Relaxed surfaces of Zn2AuInTe4 (I-42m)

Miller indices refer to the conventional cell with roughly a = 6.3 Å, c = 12.4 Å. A slab's termination, or an adsorbate's site, needn't be the most stable one. Unless it was free, the lattice is the bulk crystal's, which may come from another functional.

A (110) slab (3 Au, 3 In, 12 Te and 6 Zn atoms), relaxed in r2SCAN with the first 8 atoms held:
24
Lattice="7.685 0 0 -2.5636 7.2448 0 0 0 25.4772" pbc="T T F"
In 0 0 11.606
Te -0.049 2.808 11.606
Au 2.561 3.622 11.606
Te 2.458 6.354 11.606
Zn 3.842 0 13.824
Te 3.917 2.664 13.777
Zn -1.282 3.622 13.824
Te -1.208 6.286 13.871
Te -0.188 2.798 7.049
Te 2.421 6.488 7.049
Au 7.318 0.26 7.839
In 2.196 3.88 7.833
Zn -1.22 3.577 9.333
Zn 1.342 7.201 9.333
Te -1.161 6.254 9.395
Te 3.984 2.617 9.474
Te -0.11 2.602 15.988
In 2.483 3.677 16.029
Te 2.631 6.481 15.988
Au -1.916 6.787 16.381
Zn 3.37 0.166 17.613
Zn 6.089 4.012 17.613
Te 3.827 2.727 18.299
Te -1.173 6.262 18.847

A (102) slab (5 Au, 5 In, 20 Te and 10 Zn atoms), relaxed in r2SCAN:
40
Lattice="6.2735 0 0 0 17.7468 0 0 0 23.3904" pbc="T T F"
Te 4.828 2.02 6.761
Te 4.727 10.806 6.987
Te 4.589 15.633 7.13
Te 4.594 6.58 7.347
Au 5.585 13.235 7.623
Zn 5.972 17.664 7.866
Zn 5.918 8.749 8.006
In 5.788 4.196 8.157
Au 3.972 2.251 9.298
In 3.253 11.165 9.32
Te 1.564 13.403 9.272
Zn 3.16 15.538 9.302
Te 1.813 0.111 9.395
Zn 3.123 6.586 9.56
Te 1.671 8.787 9.572
Te 1.758 4.308 9.757
Zn 0.165 13.32 11.485
Te 4.798 15.459 11.537
In 0.206 0.003 11.695
Te 4.782 6.54 11.685
Au 6.153 8.876 11.695
Te 4.782 11.211 11.705
Te 4.798 2.293 11.853
Zn 0.165 4.432 11.905
Te 1.758 13.444 13.633
Te 1.671 8.965 13.818
Zn 3.123 11.166 13.83
Te 1.813 17.641 13.996
Zn 3.16 2.214 14.088
Te 1.564 4.348 14.118
In 3.253 6.587 14.07
Au 3.972 15.501 14.092
In 5.788 13.556 15.233
Zn 5.918 9.003 15.385
Zn 5.972 0.088 15.524
Au 5.585 4.517 15.767
Te 4.594 11.172 16.043
Te 4.589 2.119 16.26
Te 4.727 6.946 16.404
Te 4.828 15.732 16.63

A (101) slab (6 Au, 6 In, 24 Te and 12 Zn atoms), relaxed in r2SCAN:
48
Lattice="6.2735 0 0 0 14.0313 0 0 0 31.1747" pbc="T T F"
Te 1.665 5.023 7.679
Te 4.593 11.68 7.658
Au 6.251 13.537 8.22
Zn 2.891 3.406 9.116
Te 4.522 7.759 9.146
Zn 5.854 9.967 9.193
Te 1.722 0.962 9.406
In 0.113 5.765 9.808
In 3.231 12.656 9.926
Te 4.898 3.472 10.698
Te 1.636 10.435 10.694
Zn 3.201 8.315 11.355
Zn 0.066 1.34 11.48
Te 1.558 6.411 12.151
Te 4.765 13.372 12.179
Au 3.132 4.259 12.587
Au 0.013 11.172 12.76
Te 4.746 9.029 13.407
Te 1.658 2.081 13.461
Zn 3.155 0.008 14.205
Zn 6.272 7.003 14.224
Te 4.641 4.998 14.853
Te 1.554 12.022 14.883
In 6.266 2.834 15.604
In 3.129 9.798 15.571
Te 4.691 0.61 16.292
Te 1.504 7.634 16.321
Zn 3.135 5.63 16.95
Zn 0.019 12.624 16.97
Te 4.795 10.551 17.714
Te 1.609 3.603 17.768
Au 3.15 1.46 18.415
Au 6.268 8.373 18.588
Te 4.695 6.221 19.024
Te 1.628 13.291 18.996
Zn 3.203 11.292 19.695
Zn 0.064 4.317 19.82
Te 4.773 2.197 20.481
Te 1.761 9.16 20.477
In 0.094 14.007 21.248
In 3.249 6.867 21.366
Te 4.859 11.67 21.769
Zn 2.717 2.665 21.982
Te 1.386 4.873 22.029
Zn 6.027 9.226 22.058
Au 3.114 13.126 22.955
Te 1.456 0.952 23.516
Te 4.802 7.609 23.495
